Relaxed structures: Fm-3m LaH2(111) on Fd-3m LaRh2(111)

7 cells of LaH2(111) on 4 of LaRh2(111), with [12-3] along [10-1]; the film is strained by +2.0% and +2.0% in the plane and −0.5% along its normal. The learned potential PET-MAD placed the film on the substrate, for up to three pairs of terminations. DFT then relaxed up to 6 Å on each side of the interface, with the rest of the substrate held and the rest of the film rigid, and the same atoms of each slab alone.

The interface (56 H, 52 La and 48 Rh atoms), relaxed in r2SCAN+rVV10:
156
Lattice="10.7876 0 0 -5.3938 9.3423 0 0 0 38.4" pbc="T T F"
La 0.008 3.122 6.619
La 5.402 3.122 6.619
La -2.688 7.793 6.619
La 2.705 7.793 6.619
Rh 1.336 0.762 8.064
Rh 4.074 0.768 8.071
Rh 6.73 0.762 8.064
Rh 9.467 0.768 8.071
Rh 2.703 3.136 8.07
Rh 8.097 3.136 8.07
Rh -1.36 5.433 8.064
Rh 1.377 5.439 8.071
Rh 4.033 5.433 8.064
Rh 6.771 5.439 8.071
Rh 0.006 7.807 8.07
Rh 5.4 7.807 8.07
La -0.001 3.112 9.816
La 5.393 3.112 9.816
La -2.698 7.784 9.816
La 2.696 7.784 9.816
Rh 2.698 1.554 10.192
Rh 8.092 1.554 10.192
Rh 0.001 6.225 10.192
Rh 5.395 6.225 10.192
La 2.694 4.67 10.813
La 8.088 4.67 10.813
La -0.003 9.341 10.813
La 5.391 9.341 10.813
Rh 2.697 0 12.452
Rh 8.091 0 12.452
Rh -1.348 2.336 12.452
Rh 1.348 2.336 12.452
Rh 4.045 2.336 12.452
Rh 6.742 2.336 12.452
Rh 0 4.671 12.452
Rh 5.394 4.671 12.452
Rh -4.045 7.007 12.452
Rh -1.348 7.007 12.452
Rh 1.348 7.007 12.452
Rh 4.045 7.007 12.452
La -0.001 0.008 14.114
La 5.4 0.017 14.135
La -2.68 4.672 14.123
La 2.669 4.675 14.121
Rh -2.739 7.837 14.637
Rh 2.692 7.778 14.644
Rh 5.425 3.079 14.669
Rh -0.002 3.153 14.687
La 2.698 1.579 15.138
La 5.397 6.188 15.093
La 8.13 1.557 15.179
La -0.022 6.262 15.205
Rh -2.736 6.269 16.747
Rh 4.071 3.84 16.806
Rh 2.751 6.215 16.821
Rh -1.362 8.543 16.817
Rh 1.341 8.465 16.816
Rh 4.004 8.604 16.79
Rh -4.062 8.653 16.849
Rh 5.426 1.51 16.922
Rh -0.053 1.594 16.865
Rh -1.375 3.915 16.923
Rh 1.386 3.866 16.908
Rh 6.735 3.916 16.855
La 2.725 1.499 18.342
La 5.432 6.495 18.289
La 7.756 1.664 18.419
La 0.131 5.739 18.482
Rh 10.513 0.123 19.13
Rh 2.999 4.716 19.124
Rh -2.747 5.094 19.129
Rh 0.093 8.995 19.116
H -3.249 6.425 20.16
H 0.543 7.751 20.233
H 4.004 5.507 20.275
H 6.965 2.471 20.596
H -0.061 4.283 20.584
H 9.808 0.152 20.666
H 2.887 1.397 20.71
La 2.909 7.635 21.038
La 5.249 0.883 21.249
La -4.031 8.895 21.218
La 9.281 2.44 21.288
La 2.161 3.701 21.269
La 6.156 4.666 21.259
La -1.055 6.279 21.454
H 5.243 7.033 21.902
H 7.649 0.48 21.969
H 1.363 5.944 22.025
H 0.698 1.797 22.065
H 4.474 3.101 22.054
H -1.73 8.506 22.093
H -2.425 4.465 22.195
H 2.97 7.598 23.536
H 9.144 2.266 23.682
H 6.053 4.885 23.705
H -3.996 8.943 23.702
H 5.261 0.904 23.759
H 2.209 3.607 23.764
H -0.918 6.26 23.821
La 7.594 0.463 24.423
La 5.267 7.124 24.401
La 0.647 1.811 24.486
La 4.502 3.14 24.49
La -2.437 4.466 24.529
La 1.429 5.837 24.462
La -1.676 8.484 24.508
H 9.896 0.031 25.267
H 2.961 1.366 25.267
H 6.814 2.7 25.267
H -0.121 4.035 25.267
H 3.732 5.37 25.267
H -3.203 6.704 25.267
H 0.65 8.039 25.267
H 7.585 0.475 26.922
H 0.65 1.81 26.922
H 4.503 3.144 26.922
H -2.432 4.479 26.922
H 1.42 5.813 26.922
H 5.273 7.148 26.922
H -1.662 8.483 26.922
La 9.898 0.031 27.718
La 2.963 1.365 27.718
La 6.816 2.7 27.718
La -0.119 4.035 27.718
La 3.734 5.369 27.718
La -3.201 6.704 27.718
La 0.651 8.039 27.718
H 5.272 0.922 28.53
H 9.124 2.257 28.53
H 2.189 3.592 28.53
H 6.042 4.926 28.53
H -0.893 6.261 28.53
H 2.96 7.595 28.53
H -3.975 8.93 28.53
H 9.893 0.026 30.205
H 2.958 1.36 30.205
H 6.81 2.695 30.205
H -0.124 4.029 30.205
H 3.728 5.364 30.205
H -3.207 6.699 30.205
H 0.646 8.033 30.205
La 5.275 0.918 30.876
La 9.128 2.253 30.876
La 2.193 3.587 30.876
La 6.046 4.922 30.876
La -0.889 6.257 30.876
La 2.963 7.591 30.876
La -3.971 8.926 30.876
H 7.583 0.471 31.733
H 0.648 1.806 31.733
H 4.501 3.14 31.733
H -2.434 4.475 31.733
H 1.418 5.81 31.733
H 5.271 7.144 31.733
H -1.664 8.479 31.733

The strained slab of Fm-3m LaH2(111) alone (56 H and 28 La atoms), relaxed in r2SCAN+rVV10:
84
Lattice="10.7876 0 0 -5.3938 9.3423 0 0 0 25.6" pbc="T T F"
H 9.903 0.043 7.168
H 2.968 1.377 7.168
H 6.821 2.712 7.168
H -0.114 4.046 7.168
H 3.739 5.381 7.168
H -3.196 6.715 7.168
H 0.657 8.05 7.168
La 5.278 0.93 8.059
La 9.131 2.265 8.058
La 2.196 3.599 8.059
La 6.048 4.934 8.059
La -0.886 6.269 8.058
La 2.966 7.603 8.058
La -3.969 8.938 8.059
H 7.591 0.486 8.699
H 0.656 1.821 8.699
H 4.508 3.155 8.699
H -2.426 4.49 8.699
H 1.426 5.825 8.699
H 5.279 7.159 8.699
H -1.656 8.494 8.699
H 5.282 0.933 10.39
H 9.134 2.268 10.39
H 2.199 3.603 10.39
H 6.052 4.937 10.39
H -0.883 6.272 10.39
H 2.97 7.607 10.39
H -3.965 8.941 10.391
La 7.594 0.487 11.165
La 0.659 1.822 11.165
La 4.511 3.156 11.165
La -2.423 4.491 11.165
La 1.429 5.825 11.165
La 5.282 7.16 11.165
La -1.653 8.495 11.165
H 9.903 0.043 11.971
H 2.968 1.377 11.971
H 6.821 2.712 11.971
H -0.114 4.047 11.971
H 3.739 5.381 11.971
H -3.196 6.716 11.971
H 0.657 8.05 11.971
H 7.592 0.487 13.626
H 0.657 1.821 13.626
H 4.51 3.156 13.626
H -2.425 4.491 13.626
H 1.427 5.825 13.626
H 5.28 7.16 13.626
H -1.655 8.495 13.626
La 9.905 0.043 14.421
La 2.97 1.377 14.421
La 6.823 2.712 14.421
La -0.112 4.046 14.421
La 3.741 5.381 14.421
La -3.194 6.716 14.421
La 0.659 8.05 14.421
H 5.279 0.934 15.233
H 9.131 2.269 15.233
H 2.196 3.603 15.233
H 6.049 4.938 15.233
H -0.886 6.272 15.233
H 2.967 7.607 15.233
H -3.968 8.942 15.233
H 9.9 0.037 16.909
H 2.965 1.372 16.909
H 6.817 2.707 16.909
H -0.117 4.041 16.909
H 3.735 5.376 16.909
H -3.199 6.71 16.909
H 0.653 8.045 16.909
La 5.282 0.93 17.579
La 9.135 2.265 17.579
La 2.2 3.599 17.579
La 6.053 4.934 17.579
La -0.882 6.268 17.579
La 2.971 7.603 17.579
La -3.964 8.938 17.579
H 7.59 0.483 18.437
H 0.655 1.818 18.437
H 4.508 3.152 18.437
H -2.427 4.487 18.437
H 1.425 5.822 18.437
H 5.278 7.156 18.437
H -1.657 8.491 18.437

The interface (56 H, 52 La and 48 Rh atoms), relaxed in r2SCAN+rVV10:
156
Lattice="10.7876 0 0 -5.3938 9.3423 0 0 0 40.32" pbc="T T F"
Rh 0.007 0 7.441
Rh 5.4 0 7.441
Rh -2.69 4.672 7.441
Rh 2.703 4.672 7.441
La 0 3.104 7.669
La 5.394 3.104 7.669
La -2.697 7.775 7.669
La 2.697 7.775 7.669
Rh 1.365 0.775 9.479
Rh 4.032 0.78 9.476
Rh 6.759 0.775 9.479
Rh 9.426 0.78 9.476
Rh 2.696 3.092 9.471
Rh 8.089 3.092 9.471
Rh -1.332 5.446 9.479
Rh 4.062 5.446 9.479
Rh 1.335 5.451 9.476
Rh 6.729 5.451 9.476
Rh -0.001 7.764 9.471
Rh 5.393 7.764 9.471
La -0.002 3.107 11.071
La 5.392 3.107 11.071
La -2.699 7.778 11.071
La 2.695 7.778 11.071
Rh 2.698 1.551 11.682
Rh 8.092 1.551 11.682
Rh 0.001 6.222 11.682
Rh 5.395 6.222 11.682
La 2.695 4.665 12.21
La 8.089 4.665 12.21
La -0.002 9.336 12.21
La 5.392 9.336 12.21
Rh 2.697 0 13.883
Rh 8.091 0 13.883
Rh -1.348 2.336 13.883
Rh 1.348 2.336 13.883
Rh 4.045 2.336 13.883
Rh 6.742 2.336 13.883
Rh 0 4.671 13.883
Rh 5.394 4.671 13.883
Rh -4.045 7.007 13.883
Rh -1.348 7.007 13.883
Rh 1.348 7.007 13.883
Rh 4.045 7.007 13.883
La 5.408 0.016 15.511
La 10.786 0.001 15.503
La 2.701 4.656 15.503
La 8.065 4.684 15.501
Rh 0.02 3.129 16.094
Rh 5.388 3.118 16.104
Rh -2.697 7.761 16.103
Rh 2.668 7.806 16.109
La 0.008 6.221 16.432
La 2.726 1.508 16.509
La 8.132 1.603 16.501
La 5.348 6.228 16.518
Rh 0.124 1.531 18.224
Rh 5.244 1.563 18.247
Rh 6.826 3.779 18.227
Rh 1.428 3.943 18.212
Rh 4.116 4.026 18.243
Rh -2.677 6.135 18.219
Rh 4.024 8.663 18.241
Rh -1.299 3.835 18.277
Rh 2.72 6.292 18.285
Rh -4.09 8.483 18.282
Rh -1.389 8.557 18.262
Rh 1.293 8.627 18.258
La 0.028 6.224 19.488
La 8.053 1.362 19.646
La 2.548 1.73 19.667
La 5.639 6.357 19.67
H 4.165 7.45 21.64
H -2.904 9.15 21.626
H 6.586 1.013 21.712
H -0.762 2.209 21.655
H 3.165 3.327 21.694
H 6.882 5.13 21.702
H 0.145 6.265 21.841
La 0.145 0.039 22.353
La 0.896 3.972 22.404
La -2.225 6.8 22.377
La 1.795 8.039 22.36
La 4.181 1.304 22.535
La 7.876 2.887 22.559
La 4.654 5.268 22.593
H 8.644 0.525 23.097
H 1.736 1.78 23.092
H -1.367 4.631 23.144
H 2.365 5.782 23.148
H 6.27 7.147 23.113
H -0.51 8.418 23.13
H 5.573 3.139 23.225
H 0.162 0.04 24.78
H 0.918 4.042 24.791
H -2.148 6.728 24.773
H 1.712 8.035 24.764
H 4.033 1.36 24.878
H 7.871 2.725 24.892
H 4.771 5.369 24.919
La 8.646 0.48 25.584
La 1.699 1.813 25.584
La -1.381 4.508 25.604
La 2.457 5.818 25.607
La 6.326 7.173 25.591
La -0.594 8.485 25.596
La 5.556 3.149 25.65
H 6.326 0.928 26.394
H -0.609 2.263 26.394
H 3.244 3.597 26.394
H 7.096 4.932 26.394
H 0.162 6.267 26.394
H 4.014 7.601 26.394
H -2.921 8.936 26.394
H 8.638 0.483 28.049
H 1.703 1.818 28.049
H 5.556 3.152 28.049
H -1.379 4.487 28.049
H 2.474 5.822 28.049
H 6.327 7.156 28.049
H -0.608 8.491 28.049
La 6.327 0.93 28.844
La -0.608 2.264 28.844
La 3.245 3.599 28.844
La 7.098 4.934 28.844
La 0.163 6.268 28.844
La 4.015 7.603 28.844
La -2.92 8.938 28.844
H 0.16 0.038 29.657
H 4.012 1.373 29.657
H 7.865 2.707 29.657
H 0.93 4.042 29.657
H 4.783 5.377 29.657
H -2.152 6.711 29.657
H 1.701 8.046 29.657
H 6.329 0.922 31.332
H -0.606 2.257 31.332
H 3.247 3.592 31.332
H 7.099 4.926 31.332
H 0.165 6.261 31.332
H 4.017 7.596 31.332
H -2.918 8.93 31.332
La 0.165 0.039 32.003
La 4.018 1.374 32.003
La 7.87 2.708 32.003
La 0.935 4.043 32.003
La 4.788 5.378 32.003
La -2.147 6.712 32.003
La 1.706 8.047 32.003
H 8.641 0.48 32.86
H 1.706 1.814 32.86
H 5.559 3.149 32.86
H -1.376 4.483 32.86
H 2.476 5.818 32.86
H 6.329 7.153 32.86
H -0.606 8.487 32.86
